Relaxed structures from a DFT study of S on Te's site at the intrinsic stacking fault on (111) in ZnTe (F-43m)

They can include metastable forms and reference structures, such as a clean host or a free molecule. Learned potentials proposed many of the starting structures, and made any amorphous part.

A guest at one site (STe95Zn96), relaxed in r2SCAN:
192
Lattice="12.9704 -7.4884 0 0 14.9769 0 0 0 28.2747" pbc="T T T"
Te 6.477 -3.74 2.621
Te 10.809 -3.744 2.623
Te 0.034 0.02 2.567
Te 4.29 0.02 2.566
Te 8.64 0.007 2.621
Te 2.162 3.706 2.566
Te 6.485 3.745 2.623
Te 10.818 3.748 2.621
Te -0.001 7.48 2.621
Te 4.326 7.48 2.621
Te 8.654 7.495 2.621
Te 2.162 11.234 2.623
Zn 8.644 -4.985 3.505
Zn 2.163 -1.241 3.503
Zn 6.459 -1.232 3.468
Zn 10.802 -1.249 3.505
Zn 0.006 2.494 3.503
Zn 4.318 2.493 3.503
Zn 8.65 2.504 3.505
Zn 2.162 6.21 3.468
Zn 6.493 6.24 3.505
Zn 10.836 6.256 3.468
Zn 0.005 9.979 3.505
Zn 4.319 9.98 3.505
Te 2.162 -1.246 6.149
Te 6.473 -1.24 6.127
Te 0.001 2.496 6.149
Te 4.322 2.496 6.149
Te 2.162 6.226 6.127
Te 10.822 6.248 6.127
Te 8.644 -4.989 6.153
Te 10.805 -1.247 6.153
Te 8.65 2.5 6.153
Te 6.489 6.242 6.153
Te 0.001 9.981 6.153
Te 4.323 9.981 6.153
Zn 10.809 -6.239 7.032
Zn 4.323 -2.496 7.032
Zn 8.635 -2.488 7.026
Zn 2.162 1.249 7.037
Zn 6.485 1.249 7.032
Zn 10.809 1.249 7.039
Zn 0 4.993 7.032
Zn 4.324 4.993 7.032
Zn 8.66 5 7.026
Zn 2.162 8.723 7.026
Zn 6.485 8.737 7.039
Zn 0.001 12.481 7.032
Te 10.808 -6.24 9.681
Te 4.324 -2.496 9.682
Te 8.642 -2.493 9.678
Te 2.162 1.249 9.685
Te 6.485 1.248 9.682
Te 10.809 1.249 9.688
Te 0 4.993 9.681
Te 4.323 4.993 9.682
Te 8.651 4.995 9.678
Te 2.162 8.732 9.678
Te 6.485 8.737 9.688
Te 0 12.481 9.682
Zn 6.485 -3.743 10.576
Zn 10.806 -3.742 10.568
Zn 0 0 10.574
Zn 4.324 0 10.574
Zn 8.646 0 10.576
Zn 2.162 3.745 10.574
Zn 6.488 3.746 10.569
Zn 10.809 3.746 10.576
Zn 0.001 7.488 10.576
Zn 4.323 7.488 10.576
Zn 8.648 7.489 10.576
Zn 2.162 11.23 10.569
Te 6.486 -3.743 13.235
Te 10.808 -3.744 13.229
Te 0 0 13.233
Te 4.323 0 13.233
Te 8.646 -0.001 13.235
Te 2.161 3.745 13.233
Te 6.485 3.744 13.229
Te 10.808 3.746 13.235
Te 0.001 7.489 13.235
Te 4.322 7.489 13.235
Te 8.648 7.487 13.235
Te 2.161 11.233 13.229
Zn 10.809 -6.239 14.129
Zn 4.322 -2.496 14.129
Zn 8.649 -2.498 14.132
Zn 2.161 1.248 14.128
Zn 6.484 1.249 14.129
Zn 10.808 1.248 14.126
Zn -0.001 4.991 14.129
Zn 4.324 4.991 14.129
Zn 8.644 4.991 14.132
Zn 2.161 8.74 14.132
Zn 6.485 8.737 14.126
Zn 0.001 12.481 14.129
Te 10.81 -6.241 16.787
Te 4.324 -2.495 16.788
Te 8.654 -2.5 16.79
Te 2.162 1.248 16.785
Te 6.484 1.247 16.788
Te 10.809 1.248 16.782
Te 0.001 4.992 16.787
Te 4.322 4.992 16.787
Te 8.639 4.988 16.791
Te 2.162 8.745 16.79
Te 6.485 8.737 16.783
Te 0 12.482 16.787
Zn 6.487 -3.744 17.673
Zn 10.817 -3.749 17.689
Zn 0.002 0.001 17.678
Zn 4.322 0.001 17.678
Zn 8.648 -0.001 17.672
Zn 2.162 3.743 17.678
Zn 6.477 3.74 17.69
Zn 10.807 3.744 17.672
Zn 0.001 7.49 17.672
Zn 4.323 7.49 17.673
Zn 8.646 7.487 17.672
Zn 2.162 11.242 17.69
Te 10.826 -3.754 20.341
Te 6.489 -3.745 20.319
Te 0.001 0 20.328
Te 4.323 0.001 20.328
Te 8.65 -0.003 20.319
Te 2.162 3.743 20.328
Te 6.468 3.734 20.341
Te 10.805 3.743 20.319
Te 0.001 7.492 20.319
Te 4.323 7.492 20.319
Te 8.644 7.486 20.319
Te 2.162 11.253 20.341
Zn 8.651 -4.995 21.204
Zn 2.162 -1.223 21.242
Zn 6.488 -1.249 21.204
Zn 10.813 -1.25 21.204
Zn 0.022 2.484 21.242
Zn 4.302 2.484 21.242
Zn 8.643 2.494 21.204
Zn 2.162 6.243 21.203
Zn 6.481 6.239 21.204
Zn 10.807 6.239 21.204
Zn 0 9.989 21.204
Zn 4.324 9.989 21.204
Te 6.483 -1.246 23.85
Te 2.162 6.238 23.849
Te 10.812 6.242 23.849
Te 8.649 -4.994 23.852
Te 2.162 -1.206 23.903
Te 10.812 -1.249 23.851
Te 0.037 2.475 23.903
Te 4.287 2.476 23.903
Te 8.645 2.494 23.852
Te 6.483 6.24 23.852
Te 0 9.988 23.852
Te 4.324 9.988 23.852
Zn 10.814 -6.234 24.732
Zn 8.645 -2.495 24.726
Zn 12.969 -2.502 24.733
Zn 10.809 1.248 24.736
Zn 6.481 1.254 24.733
Zn 4.326 4.987 24.733
Zn 8.65 4.993 24.727
Zn 2.162 8.735 24.727
Zn 6.485 8.737 24.736
Zn 0.007 12.482 24.733
Zn 4.317 12.483 24.734
Zn 2.162 1.248 24.967
Te 10.874 -6.24 27.375
Te 8.641 -2.492 27.373
Te 4.292 -2.44 27.376
S 2.162 1.249 27.374
Te 6.422 1.248 27.376
Te 10.809 1.248 27.382
Te 0.033 4.937 27.375
Te 4.292 4.938 27.375
Te 8.654 4.997 27.374
Te 2.162 8.73 27.374
Te 6.486 8.737 27.382
Te 0.032 12.537 27.376
Zn 6.46 -3.72 28.25
Zn 10.807 -3.743 28.247
Zn 8.614 0.011 28.25
Zn 0.192 0.111 28.175
Zn 4.132 0.112 28.173
Zn 2.163 3.524 28.174
Zn 6.487 3.746 28.247
Zn 10.835 3.769 28.25
Zn 0.009 7.454 28.249
Zn 4.316 7.454 28.25
Zn 8.682 7.5 28.25
Zn 2.162 11.231 28.247
